Relaxed point defects in Sr7SnN6 (Pbcn)

Each is one defect in a periodic cell, named by the atoms that it adds and removes. Nearby atoms may have rearranged, and its site needn't be the most stable one. Unless it was free, the lattice is the bulk crystal's, which may come from another functional.

Sn in place of one N atom (N47Sn9Sr56, charge +1), relaxed in r2SCAN:
112
Lattice="0 -13.2858 0 11.7575 -6.6429 0 0 0 14.0957" pbc="T T T"
N 7.805 -17.25 0.006
N 7.82 -10.558 0.085
Sr 5.434 -4.875 0.208
Sr 5.514 -11.53 0.347
Sr 0.356 -8.153 0.374
Sr 0.428 -1.601 0.368
Sr 2.445 -4.039 1.532
Sr 3.465 -13.979 1.587
Sr 2.417 -10.634 1.64
Sr 3.372 -7.351 1.645
Sr 8.969 -15.512 1.664
Sr 8.972 -8.894 1.738
Sr 8.589 -5.578 1.732
N 6.483 -13.971 1.821
Sr 8.675 -12.253 1.796
N 11.051 -17.275 1.893
N 11.068 -10.885 2.033
N 6.612 -7.459 1.974
N 4.249 -5.019 2.813
N 1.626 -1.756 2.818
N 4.264 -11.626 2.886
N 1.512 -8.351 2.983
Sr 11.751 -19.638 3.076
Sr 5.819 -16.208 3.319
Sn 5.878 -12.851 3.473
Sr 5.856 -9.577 3.525
Sn 5.836 -6.229 3.479
Sn 0.018 -2.929 3.467
Sn 11.587 -16.152 3.563
Sr 11.735 -12.914 3.681
N 10.007 -14.788 3.98
N 10.224 -8.23 3.985
N 7.351 -4.932 4.099
N 7.432 -11.598 4.156
N 5.272 -14.181 4.97
N 5.106 -7.441 5.02
Sr 3.133 -5.65 5.242
N 0.541 -3.921 5.219
Sr 2.84 -2.381 5.234
Sr 9.013 -17.001 5.287
Sr 3.254 -12.403 5.349
Sr 2.813 -8.906 5.253
Sr 8.462 -7.19 5.307
Sr 8.27 -13.853 5.43
Sr 9.334 -10.592 5.365
Sn 0.239 -11.292 5.876
Sr 11.53 -8.196 6.381
Sr 6.405 -11.419 6.722
N 10.143 -5.765 6.727
Sr 6.256 -4.856 6.732
N 4.115 -10.55 6.875
N 1.873 -7.244 6.916
Sr 11.29 -14.797 6.976
N 3.954 -4.029 6.962
N 2.236 -14.08 7.095
N 9.749 -12.573 7.1
N 7.973 -9.2 7.079
N 7.794 -15.945 7.209
Sr 5.415 -15.071 7.316
Sr 5.565 -8.379 7.321
Sr 0.389 -5.115 7.369
Sr 0.424 -12.898 8.439
Sr 2.439 -9.423 8.516
Sr 9.196 -17.539 8.696
Sr 3.638 -12.527 8.709
Sr 3.341 -6.027 8.669
Sr 2.505 -2.682 8.712
Sr 8.925 -10.976 8.826
Sr 8.604 -14.249 8.907
Sr 8.732 -7.639 8.914
N 6.702 -5.903 8.94
N 6.503 -12.412 9.046
N 11.293 -8.669 9.243
N 10.918 -15.555 9.356
N 4.286 -8.312 9.84
N 4.352 -14.964 9.944
N 1.487 -4.955 9.888
N 1.715 -11.545 10.047
Sn 5.884 -7.085 10.48
Sr 5.959 -3.721 10.452
Sn 5.89 -13.702 10.593
Sn 0.047 -10.343 10.616
Sr 5.818 -10.345 10.611
Sn 11.726 -10.306 10.555
Sr 11.715 -13.609 10.803
N 10.207 -18.316 11.067
N 10.099 -11.538 11.1
N 7.439 -8.351 11.142
N 7.459 -14.916 11.207
Sr 11.645 -7.123 11.398
N 5.218 -5.836 12.009
N 5.181 -12.521 12.167
Sr 2.754 -4.382 12.239
Sr 3.197 -14.341 12.293
N 0.616 -9.318 12.326
Sr 3.124 -7.733 12.296
N 0.588 -2.791 12.348
Sr 9.348 -15.891 12.356
Sr 2.761 -11.033 12.378
Sr 8.292 -5.922 12.369
Sr 8.308 -12.58 12.45
Sr 9.24 -9.338 12.467
Sr 6.309 -15.083 13.707
Sr 11.316 -18.233 13.781
Sr 11.374 -11.692 13.776
Sr 6.27 -8.425 13.787
N 1.954 -6.077 13.949
N 9.799 -13.875 14.04
N 1.818 -12.751 14.005
N 3.95 -9.341 14.049
N 9.888 -7.226 14.028
N 3.963 -2.729 13.986

Sn in place of one N atom (N47Sn9Sr56, charge +3), loosely relaxed in r2SCAN:
112
Lattice="0 -13.2858 0 11.7575 -6.6429 0 0 0 14.0957" pbc="T T T"
N 7.881 -10.579 0.064
Sr 5.525 -4.822 0.231
Sr 5.549 -11.454 0.27
Sr 0.365 -8.116 0.353
Sr 0.426 -1.661 0.496
Sr 3.468 -13.996 1.502
Sr 2.493 -10.625 1.516
Sr 3.444 -7.341 1.546
Sr 2.46 -4.055 1.524
Sr 9.003 -15.591 1.746
Sr 8.996 -8.919 1.712
Sr 8.627 -5.621 1.734
Sr 8.696 -12.273 1.763
N 6.613 -14.176 2.012
N 6.613 -7.476 1.984
N 11.004 -17.495 2.088
N 11.109 -10.906 2.072
N 4.345 -11.64 2.719
N 4.255 -5.026 2.801
N 1.643 -1.735 2.839
N 1.623 -8.407 2.861
Sr 0.022 -13.019 3.374
Sr 5.777 -16.202 3.501
Sn 5.904 -12.871 3.46
Sr 5.894 -9.575 3.487
Sn 5.851 -6.202 3.475
Sn 0.04 -2.952 3.519
Sn 0.073 -9.654 3.57
Sr 0.076 -6.342 3.694
N 10.21 -8.268 4.014
N 7.441 -11.601 4.106
N 7.386 -4.902 4.064
N 10.301 -14.989 4.204
N 5.125 -13.959 5.095
Sr 3.29 -12.098 5.064
N 5.25 -7.324 5.125
Sr 2.959 -8.67 5.203
Sr 3.08 -5.394 5.219
Sr 2.712 -2.074 5.234
Sr 9.202 -17.186 5.257
Sr 9.334 -10.656 5.307
Sr 8.345 -7.271 5.292
N 0.642 -3.914 5.252
Sr 8.372 -13.949 5.365
Sn 0.341 -11.553 6.463
Sr 11.225 -8.267 6.535
N 1.553 -13.408 6.596
Sr 6.392 -11.476 6.658
N 4.099 -10.468 6.749
Sr 6.241 -4.847 6.69
N 1.84 -7.177 6.827
Sr 11.275 -14.853 6.905
N 10.16 -5.873 6.878
N 3.953 -3.804 6.906
N 8.05 -9.199 7.046
N 7.893 -15.941 7.061
N 9.742 -12.602 7.055
Sr 5.559 -15.041 7.322
Sr 5.627 -8.414 7.341
Sr 0.345 -5.134 7.385
Sr 3.503 -12.454 8.475
Sr 2.412 -9.345 8.484
Sr 3.367 -6.032 8.594
Sr 9.115 -17.499 8.719
Sr 2.444 -2.721 8.674
Sr 8.935 -10.958 8.81
Sr 8.634 -14.225 8.882
Sr 8.675 -7.61 8.933
Sr 0.147 -13.053 8.994
N 6.47 -12.384 9.001
N 6.661 -5.83 8.965
N 11.327 -8.848 9.201
N 10.902 -15.536 9.375
N 4.25 -14.87 9.788
N 4.265 -8.264 9.789
N 1.791 -11.441 9.95
N 1.597 -4.915 9.883
Sn 5.832 -13.683 10.519
Sn 5.864 -7.073 10.477
Sr 5.872 -3.707 10.501
Sr 5.768 -10.35 10.599
Sn 0.057 -10.349 10.594
Sn 0.006 -3.723 10.601
Sr 0.024 -6.983 10.787
N 10.302 -18.475 10.887
N 7.385 -14.959 11.127
N 10.135 -11.628 11.064
N 7.41 -8.378 11.084
Sr 11.603 -7.2 11.876
N 5.273 -5.906 12.098
Sr 3.204 -14.365 12.238
N 5.213 -12.581 12.182
Sr 3.14 -7.738 12.243
Sr 9.334 -15.87 12.333
Sr 2.734 -11.07 12.297
Sr 8.314 -5.895 12.307
Sr 2.754 -4.421 12.28
Sr 8.298 -12.605 12.398
N 0.553 -9.409 12.376
Sr 9.204 -9.401 12.403
N 0.565 -2.918 12.446
Sr 6.362 -15.043 13.738
Sr 6.297 -8.356 13.73
N 1.726 -12.844 13.846
Sr 11.35 -11.694 13.792
Sr 11.284 -18.172 13.878
N 4.006 -9.366 13.935
N 9.918 -7.263 13.923
N 1.927 -6.117 13.931
N 4.017 -2.73 13.95
N 7.93 -17.258 14.069
N 9.751 -13.932 14.053

Sn in place of one N atom (N47Sn9Sr56, charge +5), loosely relaxed in r2SCAN:
112
Lattice="0 -13.2858 0 11.7575 -6.6429 0 0 0 14.0957" pbc="T T T"
N 7.953 -17.248 0.004
N 7.887 -10.572 0.064
Sr 5.536 -4.802 0.239
Sr 5.555 -11.46 0.265
Sr 0.372 -8.091 0.298
Sr 0.469 -1.696 0.471
Sr 3.494 -14.005 1.499
Sr 2.505 -10.634 1.494
Sr 3.458 -7.333 1.54
Sr 2.473 -4.059 1.534
Sr 8.892 -15.547 1.715
Sr 9.007 -8.904 1.705
Sr 8.698 -12.251 1.764
Sr 8.61 -5.624 1.768
N 6.57 -14.172 1.991
N 6.617 -7.456 1.98
N 11.096 -10.909 2.109
N 11.044 -17.486 2.157
N 4.328 -11.635 2.739
N 4.257 -5.028 2.82
N 1.668 -1.753 2.839
N 1.648 -8.413 2.896
Sr 0.038 -13.078 3.171
Sn 11.742 -16.096 3.435
Sr 5.769 -16.202 3.519
Sn 5.899 -12.867 3.454
Sr 5.899 -9.573 3.453
Sn 5.857 -6.198 3.482
Sn 0.043 -2.931 3.526
Sr 0.068 -6.215 3.753
N 10.232 -8.222 4.013
N 7.43 -11.599 4.103
N 7.394 -4.895 4.082
N 10.272 -14.944 4.238
N 5.146 -13.946 5.111
Sr 3.329 -12.127 5.071
N 5.289 -7.333 5.134
Sr 3.005 -8.663 5.217
Sr 3.098 -5.405 5.232
Sr 2.717 -2.102 5.248
Sr 9.197 -17.166 5.277
Sr 9.316 -10.666 5.29
Sr 8.329 -7.271 5.275
N 0.623 -3.893 5.27
Sr 8.318 -13.929 5.384
Sn 0.299 -11.839 6.25
Sr 11.174 -8.422 6.571
N 1.552 -13.459 6.691
Sr 6.371 -11.452 6.665
Sr 6.233 -4.836 6.689
N 4.052 -10.477 6.76
N 1.846 -7.184 6.82
Sr 11.253 -14.815 6.872
N 3.943 -3.796 6.9
N 7.896 -15.937 7.049
N 9.761 -12.599 7.035
N 8.099 -9.161 7.035
N 10.233 -5.827 7.007
Sr 5.558 -15.035 7.338
Sr 5.662 -8.385 7.368
Sr 0.367 -5.132 7.41
Sr 3.516 -12.451 8.493
Sr 2.421 -9.299 8.513
Sr 3.395 -6.028 8.604
Sr 2.447 -2.732 8.686
Sr 9.1 -17.458 8.759
Sr 8.969 -10.933 8.806
Sr 8.626 -14.199 8.868
N 6.603 -5.866 8.935
Sr 0.145 -13.11 9.01
N 6.453 -12.392 8.983
Sr 8.67 -7.584 8.967
N 11.311 -8.93 9.145
N 10.958 -15.589 9.277
N 4.248 -14.879 9.797
N 4.273 -8.283 9.818
N 1.762 -11.429 9.884
N 1.608 -4.942 9.896
Sn 5.837 -13.694 10.512
Sn 5.869 -7.084 10.498
Sr 5.864 -3.718 10.505
Sn 0.041 -10.369 10.572
Sr 5.795 -10.36 10.625
Sn 0.007 -3.745 10.597
Sr 0.022 -7.002 10.745
N 10.285 -18.489 10.896
N 7.396 -14.98 11.097
N 10.138 -11.651 11.059
N 7.431 -8.373 11.095
Sr 11.585 -7.183 11.923
N 5.296 -5.916 12.124
Sr 3.198 -14.359 12.222
N 5.229 -12.606 12.19
Sr 3.157 -7.722 12.241
Sr 9.323 -15.876 12.342
Sr 2.72 -11.05 12.274
N 0.536 -9.405 12.341
Sr 8.304 -5.899 12.345
Sr 2.747 -4.417 12.289
Sr 8.306 -12.616 12.398
Sr 9.216 -9.415 12.405
N 0.55 -2.916 12.43
Sr 6.321 -15.023 13.697
Sr 6.294 -8.361 13.731
Sr 11.346 -11.692 13.8
Sr 11.276 -18.145 13.893
N 1.708 -12.82 13.86
N 3.995 -9.373 13.937
N 3.998 -2.722 13.943
N 9.959 -7.236 13.976
N 1.93 -6.113 13.955
N 9.746 -13.938 14.065

Sn in place of one N atom (N47Sn9Sr56, charge -1), loosely relaxed in r2SCAN:
112
Lattice="0 -13.2858 0 11.7575 -6.6429 0 0 0 14.0957" pbc="T T T"
N 7.778 -17.225 0.119
N 1.96 -12.581 0.144
N 7.82 -10.561 0.14
N 9.745 -13.889 0.153
Sr 5.412 -4.779 0.289
Sr 0.45 -1.512 0.323
Sr 5.49 -11.469 0.361
Sr 0.336 -8.088 0.363
Sr 3.482 -13.982 1.634
Sr 3.392 -7.283 1.605
Sr 2.42 -4.008 1.589
Sr 8.933 -15.564 1.839
Sr 8.667 -12.22 1.815
Sr 2.46 -10.62 1.778
Sr 9.023 -8.895 1.79
Sr 8.645 -5.574 1.805
N 10.992 -17.385 2.01
N 11.084 -10.807 2.01
N 6.526 -14.129 2.056
N 6.676 -7.494 2.059
N 4.3 -4.993 2.813
N 1.623 -1.723 2.832
N 4.386 -11.593 2.884
N 1.533 -8.23 2.866
Sn 11.742 -16.16 3.521
Sr 0.073 -12.912 3.468
Sn 5.889 -6.194 3.487
Sn 0.024 -2.898 3.511
Sr 5.835 -16.216 3.569
Sr 11.732 -12.888 3.607
Sn 5.925 -12.849 3.576
Sr 5.932 -9.554 3.611
N 10.232 -8.263 4.103
N 7.429 -4.903 4.112
N 10.198 -14.946 4.243
N 7.516 -11.614 4.173
N 0.851 -10.797 4.925
Sr 3.135 -12.211 5.093
N 5.253 -7.335 5.111
N 0.599 -4.084 5.13
N 5.275 -13.976 5.228
Sr 2.762 -8.885 5.213
Sr 3.134 -5.621 5.214
Sr 2.745 -2.338 5.226
Sr 8.342 -7.346 5.317
Sr 9.298 -17.298 5.38
Sr 9.412 -10.669 5.391
Sr 8.316 -13.997 5.466
N 1.863 -13.942 6.694
Sr 6.498 -11.454 6.662
Sr 11.285 -8.249 6.709
Sr 6.335 -4.998 6.677
Sr 11.305 -14.803 6.795
N 4.108 -10.516 6.757
N 1.92 -7.247 6.931
N 4.014 -3.996 6.855
N 7.887 -9.309 7.018
N 9.755 -6.04 7.021
N 7.903 -16.019 7.117
N 9.797 -12.639 7.126
Sr 0.412 -11.905 7.15
Sr 5.496 -8.426 7.333
Sr 5.54 -15.311 7.363
Sr 0.436 -5.104 7.396
Sr 3.988 -12.7 8.038
Sr 2.473 -9.253 8.58
Sr 3.47 -5.843 8.646
Sr 9.026 -17.65 8.809
Sr 8.614 -7.681 8.767
Sr 2.282 -2.306 8.776
Sr 8.682 -14.324 8.893
Sr 8.955 -10.991 8.885
N 6.511 -12.447 9.046
N 6.53 -5.889 8.992
N 11.043 -15.718 9.117
N 11.019 -9.171 9.09
N 4.425 -15.087 9.895
N 4.252 -8.258 9.897
N 1.584 -4.935 9.918
Sn 1.889 -12.199 10.046
Sn 5.901 -7.136 10.538
Sn 11.647 -17.064 10.62
Sn 5.919 -13.782 10.566
Sr 5.637 -10.476 10.637
Sn 11.683 -10.489 10.573
Sr 5.963 -3.769 10.623
Sr 0.03 -7.106 10.661
Sr 11.244 -7.269 10.956
N 10.136 -11.786 11.14
N 7.433 -8.439 11.138
N 9.971 -18.204 11.236
N 7.515 -15.006 11.154
N 5.339 -5.948 12.181
Sr 3.237 -14.084 12.296
N 5.468 -12.713 12.323
N 0.435 -9.231 12.292
Sr 3.222 -7.499 12.294
Sr 2.67 -4.173 12.266
N 0.402 -2.772 12.302
Sr 9.307 -15.937 12.509
Sr 8.29 -12.661 12.487
Sr 9.22 -9.398 12.507
Sr 8.219 -5.943 12.522
Sr 2.564 -10.721 12.641
Sr 11.319 -18.345 13.823
Sr 6.284 -15.015 13.803
Sr 11.341 -11.697 13.777
Sr 6.303 -8.391 13.831
N 1.949 -5.97 13.947
N 3.908 -2.657 14.001
N 3.968 -9.236 14.085
N 9.842 -7.259 14.093

Sn in place of one N atom (N47Sn9Sr56, charge +2, atomic moments summing to 0.5 μB), relaxed in r2SCAN:
112
Lattice="0 -13.2858 0 11.7575 -6.6429 0 0 0 14.0957" pbc="T T T"
N 7.823 -17.241 0.003
N 7.825 -10.558 0.086
Sr 5.443 -4.863 0.205
Sr 5.517 -11.522 0.33
Sr 0.365 -8.14 0.355
Sr 0.431 -1.601 0.392
Sr 2.442 -4.038 1.528
Sr 3.456 -13.977 1.563
Sr 2.432 -10.635 1.606
Sr 3.384 -7.349 1.623
Sr 8.968 -15.523 1.682
Sr 8.977 -8.892 1.739
Sr 8.588 -5.582 1.727
Sr 8.678 -12.248 1.788
N 11.032 -17.344 1.949
N 6.506 -14.007 1.855
N 11.072 -10.878 2.04
N 6.606 -7.462 1.976
N 4.243 -5.018 2.816
N 1.617 -1.726 2.831
N 4.258 -11.634 2.873
N 1.537 -8.371 2.958
Sr 11.743 -19.63 3.175
Sr 5.811 -16.205 3.351
Sn 5.88 -12.852 3.468
Sr 5.858 -9.579 3.519
Sn 5.834 -6.226 3.478
Sn 0.018 -2.922 3.477
Sn 11.637 -16.174 3.551
Sr -0.001 -6.27 3.678
N 10.076 -14.834 4.043
N 10.219 -8.228 4.011
N 7.431 -11.599 4.147
N 7.351 -4.931 4.094
N 5.25 -14.132 5.004
N 5.139 -7.417 5.051
Sr 2.862 -8.863 5.239
Sr 3.129 -5.613 5.238
N 0.556 -3.922 5.221
Sr 2.817 -2.358 5.21
Sr 9.047 -17.03 5.257
Sr 3.273 -12.37 5.299
Sr 9.335 -10.612 5.343
Sr 8.433 -7.21 5.325
Sr 8.278 -13.877 5.419
Sn 0.261 -11.27 6.064
Sr 11.465 -8.27 6.449
N 10.235 -19.009 6.699
Sr 6.406 -11.432 6.711
Sr 6.247 -4.861 6.722
N 4.114 -10.549 6.841
Sr 11.254 -14.781 6.944
N 1.858 -7.248 6.89
N 2.103 -14.041 7.03
N 3.95 -3.996 6.957
N 9.754 -12.582 7.089
N 8.009 -9.196 7.071
N 7.82 -15.948 7.173
Sr 5.454 -15.075 7.316
Sr 5.587 -8.389 7.334
Sr 0.396 -5.13 7.368
Sr 2.43 -9.405 8.512
Sr 0.371 -12.951 8.554
Sr 9.164 -17.537 8.704
Sr 3.617 -12.512 8.67
Sr 3.342 -6.023 8.653
Sr 2.488 -2.664 8.683
Sr 8.929 -10.985 8.828
Sr 8.606 -14.25 8.903
N 6.505 -12.401 9.04
Sr 8.715 -7.659 8.956
N 6.726 -5.88 8.953
N 10.91 -15.565 9.336
N 11.273 -8.685 9.269
N 4.286 -8.298 9.819
N 4.331 -14.933 9.9
N 1.505 -4.931 9.872
N 1.73 -11.521 10.019
Sn 5.878 -7.076 10.476
Sr 5.93 -3.713 10.464
Sn 5.881 -13.697 10.576
Sn 0.047 -10.345 10.606
Sr 5.815 -10.342 10.625
Sn 11.731 -10.315 10.571
Sr 11.726 -13.613 10.78
N 10.215 -18.333 11.041
N 10.104 -11.557 11.096
N 7.429 -8.349 11.142
N 7.443 -14.93 11.188
Sr 11.625 -7.143 11.489
N 5.214 -5.838 12.014
N 5.187 -12.531 12.167
Sr 2.744 -4.385 12.244
Sr 3.194 -14.338 12.277
N 0.61 -9.32 12.318
Sr 3.124 -7.729 12.278
Sr 9.343 -15.891 12.35
Sr 8.307 -12.588 12.445
Sr 2.751 -11.03 12.35
Sr 8.291 -5.91 12.364
N 0.578 -2.816 12.377
Sr 9.232 -9.351 12.464
Sr 6.314 -15.072 13.708
Sr 11.306 -18.223 13.799
Sr 11.366 -11.691 13.778
Sr 6.273 -8.417 13.774
N 1.947 -6.083 13.95
N 1.805 -12.756 13.969
N 3.958 -9.349 14.021
N 9.898 -7.226 14.011
N 3.968 -2.726 13.978
N 9.793 -13.891 14.051

Sn in place of one N atom (N47Sn9Sr56, charge +4, atomic moments summing to 0.6 μB), loosely relaxed in r2SCAN:
112
Lattice="0 -13.2858 0 11.7575 -6.6429 0 0 0 14.0957" pbc="T T T"
N 7.887 -10.577 0.061
Sr 5.534 -4.811 0.237
Sr 5.554 -11.453 0.268
Sr 0.368 -8.105 0.327
Sr 0.444 -1.675 0.484
Sr 3.479 -14.001 1.5
Sr 2.499 -10.635 1.503
Sr 3.452 -7.341 1.545
Sr 2.465 -4.057 1.528
Sr 8.942 -15.565 1.729
Sr 9 -8.911 1.706
Sr 8.697 -12.261 1.762
Sr 8.617 -5.627 1.755
N 6.592 -14.181 2.005
N 6.613 -7.467 1.982
N 11.013 -17.494 2.117
N 11.103 -10.911 2.089
N 4.338 -11.64 2.727
N 4.254 -5.026 2.81
N 1.653 -1.741 2.84
N 1.632 -8.417 2.877
Sr 0.027 -13.046 3.283
Sr 5.773 -16.203 3.516
Sn 5.904 -12.869 3.456
Sn 0.024 -9.56 3.501
Sr 5.9 -9.575 3.472
Sn 5.853 -6.2 3.478
Sn 0.04 -2.943 3.52
Sr 0.07 -6.28 3.722
N 10.219 -8.245 4.01
N 7.44 -11.6 4.1
N 7.389 -4.9 4.075
N 10.288 -14.969 4.218
N 5.14 -13.943 5.109
Sr 3.31 -12.109 5.071
N 5.263 -7.328 5.128
Sr 2.98 -8.667 5.213
Sr 3.087 -5.398 5.228
Sr 2.713 -2.084 5.246
Sr 9.2 -17.178 5.27
Sr 9.326 -10.658 5.301
Sr 8.338 -7.269 5.285
N 0.631 -3.899 5.261
Sr 8.345 -13.939 5.373
Sn 0.331 -11.659 6.378
Sr 11.207 -8.337 6.545
N 1.55 -13.419 6.637
Sr 6.387 -11.471 6.661
Sr 6.236 -4.846 6.693
N 4.086 -10.47 6.757
N 1.841 -7.178 6.824
Sr 11.266 -14.837 6.891
N 10.199 -5.849 6.935
N 3.952 -3.796 6.9
N 9.753 -12.604 7.044
N 8.072 -9.178 7.039
N 7.895 -15.94 7.056
Sr 5.563 -15.036 7.332
Sr 5.643 -8.402 7.352
Sr 0.354 -5.125 7.398
Sr 3.51 -12.454 8.485
Sr 2.413 -9.328 8.496
Sr 3.379 -6.034 8.598
Sr 9.108 -17.48 8.738
Sr 2.45 -2.734 8.68
Sr 8.957 -10.943 8.804
Sr 8.631 -14.212 8.875
Sr 8.67 -7.6 8.948
Sr 0.144 -13.082 8.997
N 6.463 -12.387 8.995
N 6.631 -5.845 8.956
N 11.323 -8.895 9.16
N 10.931 -15.563 9.326
N 4.25 -14.876 9.794
N 4.264 -8.275 9.804
N 1.774 -11.44 9.919
N 1.606 -4.93 9.893
Sn 5.837 -13.69 10.516
Sn 5.865 -7.083 10.488
Sr 5.865 -3.715 10.51
Sn 0.046 -10.362 10.583
Sr 5.78 -10.358 10.614
Sn 0.007 -3.734 10.596
Sr 0.023 -6.992 10.767
N 10.289 -18.483 10.893
N 7.391 -14.973 11.11
N 10.138 -11.64 11.059
N 7.42 -8.381 11.084
Sr 11.6 -7.186 11.898
N 5.289 -5.922 12.119
Sr 3.204 -14.359 12.227
N 5.228 -12.599 12.192
Sr 3.152 -7.726 12.242
Sr 9.327 -15.873 12.337
Sr 2.722 -11.053 12.285
Sr 8.304 -5.898 12.324
Sr 2.746 -4.415 12.288
Sr 8.302 -12.61 12.395
N 0.541 -9.409 12.36
Sr 9.212 -9.406 12.402
N 0.556 -2.913 12.434
Sr 6.341 -15.031 13.716
Sr 6.295 -8.357 13.73
N 1.716 -12.83 13.848
Sr 11.347 -11.692 13.795
Sr 11.277 -18.16 13.886
N 3.999 -9.37 13.937
N 9.934 -7.249 13.943
N 1.927 -6.117 13.946
N 4.008 -2.725 13.944
N 7.948 -17.255 14.087
N 9.75 -13.935 14.057

Sn in place of one Sr atom (N48Sn9Sr55, charge +2), relaxed in r2SCAN:
112
Lattice="0 -13.2858 0 11.7575 -6.6429 0 0 0 14.0957" pbc="T T T"
N 9.865 -13.968 0.027
N 7.885 -17.251 0.1
N 7.825 -10.613 0.085
N 9.81 -7.275 0.096
Sr 5.467 -11.515 0.309
Sr 0.475 -8.225 0.254
Sr 5.502 -4.882 0.299
Sr 0.419 -1.499 0.29
Sr 3.449 -13.997 1.616
Sr 2.422 -10.687 1.623
Sr 3.438 -7.363 1.637
Sr 2.459 -4.024 1.607
Sr 9.049 -15.603 1.784
Sr 8.627 -12.278 1.819
Sr 9.004 -8.961 1.802
Sr 8.647 -5.658 1.838
N 6.579 -14.121 2.015
N 6.521 -7.44 1.98
N 11.019 -10.878 2.092
N 11.178 -17.537 2.152
N 4.305 -11.634 2.844
N 4.295 -4.966 2.899
N 1.571 -1.7 2.852
N 1.604 -8.393 2.962
Sr 5.886 -16.216 3.539
Sn 5.865 -12.874 3.537
Sr 5.862 -9.579 3.524
Sn 11.755 -9.569 3.531
Sn 5.863 -6.214 3.543
Sn 0.026 -9.581 3.638
Sr 0.016 -6.292 3.644
Sr 0.045 -12.983 3.652
N 10.213 -14.996 4.228
N 7.428 -11.623 4.17
N 10.179 -8.29 4.159
N 7.451 -4.998 4.214
N 5.111 -14.06 5.1
N 5.205 -7.406 5.12
Sr 3.163 -12.102 5.193
N 0.66 -4.03 5.178
Sr 2.729 -2.179 5.234
Sr 2.823 -8.821 5.29
Sr 3.1 -5.519 5.274
Sr 9.313 -17.276 5.418
Sr 8.343 -13.981 5.429
N 0.666 -10.718 5.421
Sr 9.322 -10.68 5.374
Sr 8.326 -7.326 5.411
Sr 6.382 -11.476 6.74
Sr 11.264 -8.357 6.713
Sr 6.237 -4.833 6.729
N 1.687 -13.649 6.757
Sr 11.311 -14.922 6.879
N 4.064 -10.535 6.912
N 1.9 -7.245 6.98
N 3.91 -3.86 6.979
N 7.838 -16.019 7.113
N 9.771 -12.65 7.095
N 7.948 -9.266 7.12
Sn 0.391 -12.012 7.163
N 10.14 -5.984 7.165
Sr 5.508 -15.062 7.363
Sr 5.557 -8.421 7.372
Sr 0.38 -5.172 7.389
Sr 3.43 -12.528 8.528
Sr 2.466 -9.279 8.559
Sr 3.422 -5.98 8.675
Sr 2.409 -2.686 8.686
Sr 9.022 -17.606 8.847
Sr 8.588 -14.27 8.881
Sr 9.036 -10.985 8.851
Sr 8.69 -7.671 8.909
N 6.522 -12.462 9.019
N 11.114 -9.163 9.044
N 6.648 -5.855 8.981
N 1.191 -11.544 9.185
N 10.752 -15.558 9.292
N 4.213 -14.859 9.849
N 4.332 -8.305 9.882
N 1.596 -4.966 9.932
Sn 11.691 -16.978 10.462
Sn 5.916 -7.064 10.542
Sr 5.824 -3.699 10.536
Sr 0.008 -0.385 10.469
Sn 5.806 -13.672 10.564
Sr 5.9 -10.351 10.559
Sn 0.017 -3.738 10.608
Sr 0.001 -7.007 10.706
N 10.238 -18.308 11.202
N 7.332 -14.955 11.242
N 7.484 -8.309 11.196
N 10.19 -11.601 11.254
N 0.819 -9.291 12.045
N 5.107 -12.422 12.077
N 5.221 -5.834 12.082
N 0.722 -2.488 12.115
Sr 3.119 -14.365 12.311
Sr 3.175 -7.681 12.26
Sr 2.749 -4.383 12.318
Sr 9.29 -15.903 12.382
Sr 2.816 -10.98 12.363
Sr 8.318 -12.597 12.465
Sr 9.334 -9.274 12.48
Sr 8.351 -5.956 12.469
Sr 11.325 -18.387 13.807
Sr 6.324 -15.114 13.811
Sr 6.317 -8.453 13.796
Sr 11.315 -11.778 13.857
N 1.935 -12.67 13.987
N 3.932 -9.365 14.009
N 1.92 -6.081 14.008
N 3.966 -2.733 14.009
